Relaxed point defects in Co6GeSi (P4/mmm)

Each is one defect in a periodic cell, named by the atoms that it adds and removes. Nearby atoms may have rearranged, and its site needn't be the most stable one. Unless it was free, the lattice is the bulk crystal's, which may come from another functional.

Ni in place of one Co atom (Co47Ge8NiSi8, net moment 71.6 μB), relaxed in r2SCAN:
64
Lattice="0 7.9013 -5.6324 7.9013 0 -5.6324 0 -7.9013 -5.6324" pbc="T T T"
Ge 7.893 -0.008 -14.081
Co 5.934 1.975 -14.081
Co 7.893 -5.926 -12.641
Co 5.926 -3.955 -12.636
Co 3.946 -1.976 -12.636
Co 1.975 -0.008 -12.641
Co 5.926 0.004 -12.636
Co 3.959 1.975 -12.641
Co 5.926 3.946 -12.636
Si 5.926 -1.975 -11.265
Co 3.95 0.001 -11.266
Si 5.926 1.975 -11.265
Co 5.926 -3.955 -9.893
Co 3.946 -1.975 -9.893
Co 1.975 0.008 -9.891
Co 5.926 0.004 -9.893
Co 3.942 1.975 -9.891
Co 7.893 1.975 -9.889
Co 5.926 3.946 -9.893
Ge 3.952 -3.95 -8.449
Ge 7.893 -3.942 -8.449
Co 1.975 -1.967 -8.449
Co 5.926 -1.975 -8.449
Ge 3.959 -0.008 -8.449
Ge 7.9 -0.001 -8.449
Ni 1.975 1.975 -8.449
Co 5.918 1.975 -8.449
Ge 3.959 3.959 -8.449
Ge 7.9 3.952 -8.449
Co 1.975 5.918 -8.449
Co 5.926 5.926 -8.449
Ge 3.952 7.9 -8.449
Co 1.975 -3.942 -7.009
Co 0.004 -1.975 -7.004
Co 3.946 -1.975 -7.004
Co 1.975 0.008 -7.006
Co 5.926 0.004 -7.004
Co 0.008 1.975 -7.006
Co 3.942 1.975 -7.006
Co 1.975 3.942 -7.006
Co 0.004 5.926 -7.004
Si 1.975 -5.926 -5.658
Co 0.001 -3.951 -5.634
Co 3.95 -3.951 -5.634
Si 1.975 -1.975 -5.632
Si 5.926 -1.975 -5.632
Co 0.001 0.001 -5.631
Co 3.95 0.001 -5.631
Si 1.975 1.975 -5.606
Si 5.926 1.975 -5.632
Co 0.001 3.95 -5.631
Co 3.95 3.95 -5.631
Si 1.975 5.926 -5.632
Co 0.008 -5.926 -4.259
Co 1.975 -3.959 -4.259
Co 0.004 -1.976 -4.261
Co 3.946 -1.976 -4.261
Co 1.975 -0.008 -4.256
Co 5.926 0.004 -4.261
Co 3.959 1.975 -4.256
Co 1.975 3.959 -4.256
Co 0.004 5.926 -4.261
Co 1.975 1.975 -2.816
Co 0.001 0.001 -0.002

Ni in place of one Ge atom (Co48Ge7NiSi8, net moment 73.7 μB), relaxed in r2SCAN:
64
Lattice="0 7.9013 -5.6324 7.9013 0 -5.6324 0 -7.9013 -5.6324" pbc="T T T"
Co 5.989 -1.915 -14.08
Co 5.989 1.918 -14.08
Co 5.931 -3.922 -12.641
Co 3.981 -1.972 -12.641
Co 1.966 0.003 -12.619
Co 5.911 0.002 -12.627
Co 3.978 1.974 -12.639
Co 5.933 3.929 -12.639
Co 3.955 -3.948 -11.261
Co 3.955 0.002 -11.264
Si 5.914 -1.989 -11.223
Co 0.004 0.002 -11.175
Si 5.916 1.991 -11.223
Co 5.933 -3.973 -9.888
Co 3.93 -1.97 -9.887
Co 1.999 0.003 -9.9
Co 5.943 0.001 -9.908
Co 3.927 1.976 -9.886
Co 5.931 3.979 -9.886
Co 1.985 -5.918 -8.447
Ge 3.954 -3.949 -8.447
Co 5.924 -1.979 -8.447
Co 1.921 -1.914 -8.447
Ni 0.004 0.002 -8.447
Ge 4.001 0.002 -8.447
Co 1.921 1.919 -8.447
Co 5.926 1.981 -8.447
Ge 3.955 3.953 -8.447
Co 1.983 5.924 -8.447
Co 0.005 -5.937 -6.987
Co 1.976 -3.925 -7.007
Co 0.004 -1.992 -6.995
Co 3.93 -1.97 -7.007
Co 1.998 0.002 -6.994
Co 5.943 0.001 -6.986
Co 0.004 1.997 -6.995
Co 3.927 1.976 -7.008
Co 1.978 3.926 -7.008
Co 0.003 5.941 -6.986
Si 1.996 -5.907 -5.671
Si 5.914 -1.989 -5.671
Co 0.004 0.002 -5.718
Si 5.916 1.991 -5.671
Si 1.993 5.914 -5.671
Co 0.004 -3.948 -5.631
Co 3.955 -3.948 -5.634
Si 1.993 -1.988 -5.591
Co 3.955 0.002 -5.631
Si 1.995 1.994 -5.591
Co 0.004 3.953 -5.631
Co 0.004 -5.904 -4.267
Co 1.978 -3.975 -4.254
Co 0.003 -1.961 -4.276
Co 3.981 -1.972 -4.254
Co 1.967 0.003 -4.275
Co 5.911 0.002 -4.267
Co 0.005 1.965 -4.275
Co 3.978 1.974 -4.256
Co 1.976 3.977 -4.256
Co 0.004 5.909 -4.267
Ge 0.004 -3.902 -2.815
Ge 0.004 0.002 -2.815
Ge 3.909 0.003 -2.815
Ge 0.004 3.907 -2.815

Ni in place of one Si atom (Co48Ge8NiSi7, net moment 73.7 μB), relaxed in r2SCAN:
64
Lattice="0 7.9013 -5.6324 7.9013 0 -5.6324 0 -7.9013 -5.6324" pbc="T T T"
Co 5.93 -1.973 -14.079
Ge 7.895 -0.008 -14.064
Co 5.93 1.977 -14.081
Ge 7.894 3.964 -14.064
Co 4.002 1.977 -12.666
Co 5.932 -3.94 -12.63
Co 3.963 -1.971 -12.63
Co 7.897 -1.976 -12.63
Co 5.927 -0.006 -12.63
Co 5.927 3.961 -12.631
Co 7.897 5.931 -12.63
Co 3.954 -3.949 -11.263
Si 5.93 -1.973 -11.263
Co 0.046 0.044 -11.263
Co 3.914 0.043 -11.263
Ni 1.979 1.978 -11.263
Si 5.959 1.978 -11.263
Co 3.914 3.912 -11.263
Si 5.93 5.928 -11.263
Co 7.858 -5.924 -9.862
Co 5.933 -3.94 -9.896
Co 3.963 -1.97 -9.896
Co 7.897 -1.976 -9.896
Co 1.979 -0.045 -9.862
Co 5.927 -0.006 -9.896
Co 4.001 1.977 -9.861
Co 5.927 3.961 -9.896
Co 7.897 5.931 -9.896
Ge 3.965 -3.938 -8.462
Ge 7.894 -0.009 -8.462
Co 1.979 1.977 -8.515
Ge 7.894 3.964 -8.463
Ge 3.966 7.892 -8.462
Co 1.979 -5.924 -8.379
Co 1.979 -1.973 -8.448
Co 5.93 -1.973 -8.447
Ge 3.966 -0.009 -8.432
Co 5.93 1.977 -8.446
Ge 3.965 3.964 -8.432
Co 1.979 5.929 -8.446
Co 1.979 -3.901 -7.034
Co 3.963 -1.976 -6.998
Co 1.979 0.015 -7.004
Co 5.933 -0.007 -6.998
Co 0.016 1.978 -7.004
Co 3.942 1.977 -7.005
Co 7.859 1.978 -7.032
Co 1.979 3.94 -7.005
Co 1.98 7.857 -7.033
Co 0.045 -3.989 -5.631
Si 1.979 -1.944 -5.631
Co 0.004 0.002 -5.631
Co 3.955 0.003 -5.631
Si 1.979 1.977 -5.631
Si 5.9 1.978 -5.631
Co 0.004 3.953 -5.631
Si 1.979 5.899 -5.631
Co 3.963 -1.976 -4.264
Co 1.979 0.015 -4.257
Co 5.933 -0.007 -4.264
Co 0.016 1.978 -4.257
Co 3.942 1.977 -4.257
Co 1.979 3.94 -4.257
Co 1.979 -3.901 -4.229
